Relaxed surfaces of Cd4Te2SeS (I-42m)

Miller indices refer to the conventional cell with roughly a = 6.3 Å, c = 12.7 Å. A slab's termination, or an adsorbate's site, needn't be the most stable one. Unless it was free, the lattice is the bulk crystal's, which may come from another functional.

A (110) slab (12 Cd, 3 S, 3 Se and 6 Te atoms), relaxed in r2SCAN+rVV10 with the first 8 atoms held:
24
Lattice="7.6279 0 0 -2.4866 7.2112 0 0 0 25.516" pbc="T T F"
Cd 6.486 0.814 11.618
Te 3.814 0 11.684
Te -1.243 3.606 11.684
Cd 1.429 4.42 11.749
Se 0 0 13.898
Cd 2.466 1.042 13.898
S 2.571 3.606 13.898
Cd 4.96 4.541 13.898
Te 3.746 0.057 6.96
Te 6.308 3.651 6.96
Cd 6.106 1.085 7.947
Cd 1.04 4.697 7.908
Cd 2.479 0.86 9.318
Cd 5.136 4.587 9.318
S -2.432 7.172 9.53
Se 2.656 3.545 9.573
Te -1.239 3.612 16.13
Cd 1.457 4.4 16.07
Te 1.323 7.205 16.13
Cd 6.482 0.817 16.182
Cd 2.057 1.2 17.901
Cd 4.677 4.876 17.901
S 7.521 0.076 18.359
Se 2.419 3.713 18.433

A (102) slab (20 Cd, 5 S, 5 Se and 10 Te atoms), relaxed in r2SCAN+rVV10:
40
Lattice="6.2624 0 0 0 17.6401 0 0 0 23.4782" pbc="T T F"
Te 3.068 2.262 7.013
Te 3.029 11.103 7.022
Se 3.136 6.435 7.197
S 3.16 15.296 7.357
Cd 4.186 8.722 7.762
Cd 4.15 17.507 7.816
Cd 4.461 13.267 7.946
Cd 4.537 4.392 7.976
Cd 1.62 6.403 9.352
Te 0.129 8.793 9.444
Cd 1.687 15.297 9.402
Cd 1.75 2.309 9.489
Te 0.128 17.633 9.456
S 0.141 4.324 9.618
Cd 1.827 11.057 9.559
Se 0.141 13.144 9.655
Se 3.238 2.15 11.739
Cd 4.874 4.284 11.686
Te 3.207 6.554 11.692
Cd 4.766 8.898 11.713
S 3.233 10.971 11.739
Cd 4.874 0.017 11.792
Cd 4.766 13.044 11.765
Te 3.207 15.387 11.786
Se 0.141 8.797 13.824
Cd 1.827 10.884 13.92
S 0.141 17.617 13.86
Cd 1.75 1.992 13.989
Te 0.128 4.308 14.023
Te 0.129 13.149 14.034
Cd 1.687 6.644 14.076
Cd 1.62 15.538 14.126
Cd 4.461 8.674 15.532
Cd 4.537 17.549 15.503
Cd 4.15 4.434 15.663
Cd 4.186 13.219 15.716
S 3.16 6.645 16.121
Se 3.136 15.506 16.282
Te 3.068 2.039 16.466
Te 3.029 10.838 16.456

A (001) slab (12 Cd, 3 S, 3 Se and 6 Te atoms), relaxed in r2SCAN+rVV10 with the first 14 atoms held:
24
Lattice="6.2624 0 0 0 6.2624 0 0 0 33.0129" pbc="T T F"
Te 3.131 0 11.698
Te 0 3.131 11.698
Cd 1.612 1.612 13.401
Cd 4.65 4.65 13.401
Se 0 0 14.804
S 3.131 3.131 14.804
Cd 4.65 1.612 16.206
Cd 1.612 4.65 16.206
Te 3.131 0 17.909
Te 0 3.131 17.909
Cd 1.519 1.519 19.612
Cd 4.743 4.743 19.612
S 0 0 21.015
Se 3.131 3.131 21.015
Cd 4.702 4.702 8.42
Se 2.971 2.971 8.471
S 0.096 0.096 8.566
Cd 4.73 1.54 9.968
Cd 1.54 4.73 9.968
Cd 4.736 1.514 22.439
Cd 1.514 4.736 22.439
Te 2.848 0.283 24.184
Te 0.283 2.848 24.184
Cd 4.637 4.637 24.304

A (103) slab (24 Cd, 6 S, 6 Se and 12 Te atoms), relaxed in r2SCAN+rVV10 with the first 18 atoms held:
48
Lattice="11.6884 0 0 3.3552 12.067 0 0 0 24.7418" pbc="T T F"
Te 12.445 3.04 10.644
Te 14.123 9.073 10.644
Cd 2.55 0.964 11.175
Cd 4.228 6.998 11.175
S 4.923 1.881 11.507
S 6.601 7.915 11.507
Cd 8.16 5.904 11.84
Cd 9.838 11.938 11.84
Te 9.09 0.723 12.371
Te 10.767 6.756 12.371
Cd 12.461 4.612 12.953
Cd 14.139 10.645 12.953
Se 3.246 5.598 13.234
Se 4.923 11.631 13.234
Cd 4.855 3.477 13.515
Cd 6.532 9.51 13.515
Te 7.412 4.439 14.098
Te 9.09 10.472 14.098
Te 5.643 1.645 6.845
Cd 7.449 0.137 8.079
S 9.883 0.621 8.078
S 11.695 6.669 8.055
Te 5.911 11.691 8.645
Cd 9.868 5.374 8.749
Te 4.392 5.598 8.758
Cd 1.75 5.131 9.043
Cd 3.249 11.182 9.025
Cd 5.276 2.962 9.169
Se 9.859 10.255 9.739
Se 8.025 4.153 9.811
Cd 7.268 9.717 9.898
Cd 9.795 2.138 10.061
Cd 11.522 8.252 10.077
Cd 10.934 8.447 14.646
Cd 9.234 2.281 14.681
S 11.697 3.102 14.887
Cd 3.512 7.585 14.893
S 13.306 9.281 14.967
Cd 1.773 0.846 15.629
Cd 7.615 6.676 15.727
Cd 6.022 0.645 15.779
Te 4.012 2.47 15.981
Cd 10.877 5.011 16
Te 5.721 8.582 16.109
Cd 13.556 11.292 16.586
Se 8.346 1.046 16.798
Se 9.993 7.147 16.812
Te 4.138 11.796 17.882
